Relaxed structures: SrTiO3/LaAl0.25Sc0.75O3 on LaAl0.25Sc0.75O3(001)

Each layer is strained to the substrate's lattice, and an alloy is one ordered cell. In a superlattice, the layers' middles were held while the interfaces relaxed.

Bulk SrTiO3, strained in its (001) plane, started from a⁻a⁻c⁻ tilts (SrTiO3), relaxed in r2SCAN:
{"group": "C2/c", "cell": {"a": 9.552, "b": 5.64, "c": 5.64, "beta": 126.18}, "sites": [["O", "4e", 0, 0.2243, 0.25], ["O", "8f", 0.2372, 0.4997, 0.237], ["Sr", "4e", 0, 0.2492, 0.75], ["Ti", "4d", 0.25, 0.25, 0.5]]}

Bulk LaAl0.25Sc0.75O3, strained in its (001) plane, started from a⁻a⁻c⁻ tilts (LaAl0.25Sc0.75O3), relaxed in r2SCAN:
{"group": "P-1", "cell": {"a": 5.64, "b": 5.64, "c": 7.996, "alpha": 90.03, "beta": 90.13, "gamma": 90.0}, "sites": [["Al", "1a", 0, 0, 0], ["La", "2i", 0.0065, 0.5347, 0.2438], ["La", "2i", 0.4929, 0.0308, 0.2439], ["O", "2i", 0.0831, 0.019, 0.7624], ["O", "2i", 0.1984, 0.3012, 0.4544], ["O", "2i", 0.2119, 0.2682, 0.0424], ["O", "2i", 0.2651, 0.7878, 0.0431], ["O", "2i", 0.3006, 0.8021, 0.4517], ["O", "2i", 0.4135, 0.5231, 0.7514], ["Sc", "1b", 0, 0, 0.5], ["Sc", "1e", 0.5, 0.5, 0], ["Sc", "1h", 0.5, 0.5, 0.5]]}

A superlattice of the two layers (3 Al, 11 La, 72 O, 8 Sc, 13 Sr and 13 Ti atoms), relaxed in r2SCAN:
120
Lattice="5.64 0 0 0 5.64 0 0.0518 0.0144 47.0447" pbc="T T T"
Al 0.022 5.58 0.028
O 4.246 1.403 0.267
O 4.262 4.241 0.289
O 0.369 0.072 1.892
La 5.626 2.727 1.895
O 2.46 2.89 1.927
La 2.822 5.533 1.888
O 3.891 1.071 3.638
O 4.573 3.9 3.652
Sc 5.627 0.02 3.98
Sc 2.841 2.829 3.978
O 1.096 1.738 4.295
O 1.727 4.554 4.301
La 2.791 0.176 6.022
O 3.303 2.701 5.992
La 0.047 3.021 6.031
O 5.195 5.539 6.084
O 1.213 1.518 7.656
O 1.513 4.448 7.651
Al 0.019 0.005 7.996
Sc 2.839 2.825 7.996
O 4.164 1.202 8.34
O 4.465 4.133 8.335
O 0.492 0.114 9.895
La 5.627 2.63 9.945
La 2.883 5.473 9.946
O 2.356 2.956 9.983
O 3.972 1.124 11.608
O 4.549 3.949 11.629
Sc 0.028 0.008 11.994
Sc 2.848 2.828 11.994
O 1.148 1.707 12.358
O 1.724 4.532 12.379
La 2.813 0.183 14.041
O 3.341 2.699 14.004
La 0.07 3.025 14.042
O 5.205 5.542 14.092
O 1.23 1.525 15.644
O 1.529 4.454 15.644
Al 0.032 0.016 15.982
Sc 2.857 2.83 15.989
O 4.182 1.211 16.329
O 4.478 4.144 16.332
O 0.498 0.121 17.87
La 5.641 2.648 17.944
La 2.896 5.481 17.946
O 2.387 2.944 17.97
O 3.99 1.142 19.598
O 4.561 3.944 19.676
Sc 0.065 0.014 19.929
Sc 2.84 2.83 19.98
O 1.112 1.751 20.298
O 1.705 4.508 20.273
La 0.072 3.042 21.948
Sr 2.838 0.178 21.983
O 3.263 2.765 22.055
O 5.358 5.548 22.051
O 1.348 1.496 23.706
O 1.523 4.26 23.712
Ti 5.645 0.173 23.913
Ti 2.9 2.981 23.925
O 4.247 1.365 24.137
O 4.312 4.183 24.134
Sr 2.836 0.067 25.891
O 2.661 2.811 25.85
Sr 0.038 2.89 25.88
O 0.301 5.632 25.85
O 4.352 1.438 27.643
O 4.289 4.288 27.646
Ti 5.592 0.038 27.758
Ti 2.757 2.852 27.787
O 1.522 1.411 27.911
O 1.477 4.204 27.913
Sr 2.847 0.013 29.726
O 5.55 0.016 29.699
O 3.061 2.834 29.702
Sr 5.653 2.834 29.718
O 1.462 1.424 31.526
O 1.462 4.244 31.526
Ti 0.052 0.014 31.625
Ti 2.872 2.834 31.625
O 4.282 1.424 31.724
O 4.282 4.244 31.724
O 0.198 0.014 33.553
Sr 2.868 0.014 33.553
Sr 0.056 2.834 33.553
O 2.726 2.834 33.553
O 4.282 1.424 35.381
O 4.282 4.244 35.381
Ti 0.052 0.014 35.48
Ti 2.872 2.834 35.48
O 1.462 1.424 35.579
O 1.462 4.244 35.579
Sr 2.876 0.014 37.408
O 5.546 0.014 37.408
Sr 0.048 2.834 37.408
O 3.018 2.834 37.408
O 1.452 1.388 39.244
O 1.479 4.203 39.247
Ti 2.868 2.928 39.34
Ti 0.053 0.112 39.376
O 4.288 1.381 39.459
O 4.272 4.196 39.459
Sr 0.055 2.84 41.286
O 2.706 2.826 41.295
Sr 2.862 5.648 41.283
O 0.22 5.651 41.293
O 4.301 1.484 43.109
O 4.263 4.306 43.102
Ti 2.874 2.714 43.203
Ti 5.676 5.536 43.29
O 1.515 1.425 43.366
O 1.415 4.237 43.357
Sr 5.678 2.759 45.146
Sr 2.874 5.564 45.139
O 5.493 0.024 45.196
O 3.101 2.875 45.159
O 1.508 1.387 46.915
O 1.44 4.211 46.924
Ti 2.807 2.775 47.03
